Relaxed structures from a DFT study of the aqueous cleavage of the Zn-O bond of Zn(OH)(H2O)2-OSn(OH)3 (a cluster model of an oxide of In, Ga, Zn or Sn, such as IGZO or ITO) by H2O2 (keeping its O-O bond); 3 further explicit waters

They can include metastable forms and fragments. Learned potentials proposed many of the starting structures.

The reactants' complex (16 H, 12 O, 1 Sn and 1 Zn atoms, singlet), relaxed in B3LYP-D4 in a continuum of water:
30
pbc="F F F"
O -1.674 0.866 -0.283
Sn -1.958 -1.085 0.253
O -2.129 -1.471 2.215
O -3.975 -1.05 -0.008
O 0.122 -1.286 0.334
Zn 1.28 -0.85 -1.218
O 0.561 1.019 -1.759
O 3.135 -0.595 -0.847
O 0.441 -2.128 -2.546
O 2.145 2.379 0.115
O 3.072 1.449 0.721
O -1.797 -2.432 -1.255
O -0.178 2.221 1.525
O 1.251 0.043 2.443
H -2.507 1.289 -0.547
H -1.256 -1.544 2.634
H -4.413 -0.595 0.728
H -0.324 1.087 -1.306
H 3.118 0.677 0.045
H 3.647 -0.442 -1.654
H -0.485 -2.307 -2.184
H 0.33 -1.776 -3.444
H 0.51 -0.863 1.144
H 1.352 2.348 0.718
H 1.148 1.633 -1.261
H -2.648 -2.587 -1.696
H -0.811 1.799 0.887
H -0.623 3.002 1.884
H 2.038 0.401 1.981
H 0.626 0.797 2.382

The products' complex (16 H, 12 O, 1 Sn and 1 Zn atoms, singlet), relaxed in B3LYP-D4 in a continuum of water:
30
pbc="F F F"
O 0.373 -0.474 -2.002
Sn 1.813 -1.314 -0.743
O 1.675 0.288 0.468
O 0.544 -2.877 -0.468
O 3.135 -2.231 0.533
Zn -1.508 1.761 -0.004
O -1.878 -0.068 -0.72
O 3.082 -1.292 -2.313
O -1.693 1.65 1.999
O 0.326 2.218 -2.023
O 0.254 2.347 -0.564
O -1.474 -1.943 1.128
O 0.122 -0.139 2.569
O -3.012 3.011 -0.58
H 0.33 -0.931 -2.856
H 1.193 1.055 0.05
H 0.993 -3.589 0.015
H -1.077 -0.292 -1.291
H 3.913 -1.73 -2.07
H -0.996 1.014 2.354
H 3.883 -1.646 0.728
H -1.568 2.493 2.463
H -1.845 -0.759 0.008
H 0.788 0.007 1.831
H -0.965 -1.418 1.784
H -0.77 -2.371 0.577
H 0.409 1.232 -2.139
H 0.619 -0.175 3.399
H -2.808 3.589 -1.336
H -3.859 2.584 -0.796

An intermediate (16 H, 12 O, 1 Sn and 1 Zn atoms, singlet), relaxed in B3LYP-D4 in a continuum of water:
30
pbc="F F F"
O -2.189 0.315 1.233
Sn -0.319 0.223 2.073
O -1.001 -0.589 3.77
O 1.676 0.259 2.621
O 0.352 -1.019 0.591
Zn 1.572 -0.297 -0.814
O 3.066 0.215 0.435
O -0.181 2.227 1.781
O 1.513 -1.259 -2.449
O 1.075 2.737 -0.486
O 0.76 1.581 -1.282
O -1.756 1.104 -1.355
O -1.585 -2.506 -0.538
O -1.099 -1.16 -2.843
H -2.642 -0.543 1.263
H -0.265 -0.795 4.369
H 1.864 0.992 3.229
H 3.476 1.073 0.24
H -1.06 2.609 1.618
H 2.047 -0.825 -3.131
H -1.37 -1.432 -3.732
H -0.378 -1.575 0.199
H 2.627 0.302 1.351
H -1.5 -2.129 -1.45
H -1.668 0.296 -1.912
H -0.267 1.508 -1.304
H 0.637 2.541 0.402
H -1.319 -3.434 -0.62
H -1.974 0.78 -0.442
H -0.092 -1.201 -2.816

An intermediate (16 H, 12 O, 1 Sn and 1 Zn atoms, singlet), relaxed in B3LYP-D4 in a continuum of water:
30
pbc="F F F"
O 0.065 -2.596 2.754
Sn -0.194 -0.792 1.838
O -0.605 0.134 3.567
O -1.654 -1.458 0.622
O -0.26 1.117 0.926
Zn 0.196 1.394 -0.997
O 1.635 2.803 -0.809
O 1.712 -0.761 1.106
O 1.287 -0.263 -1.48
O -1.315 0.624 -3.243
O -1.398 1.523 -2.094
O -3.23 0.561 -0.407
O -0.858 -1.806 -1.924
O 3.062 1.625 1.062
H 0.041 -3.317 2.105
H -0.703 -0.518 4.28
H -2.241 -0.718 0.319
H 2.28 2.432 -0.128
H 2.213 -1.535 1.41
H 0.633 -0.958 -1.751
H -1.073 1.59 1.162
H 1.632 -0.574 -0.6
H 2.149 2.978 -1.614
H -1.162 -1.81 -0.974
H -3.979 0.205 -0.907
H -2.602 0.929 -1.093
H -1.286 -0.273 -2.835
H -0.946 -2.712 -2.255
H 3.984 1.431 0.834
H 2.615 0.742 1.122
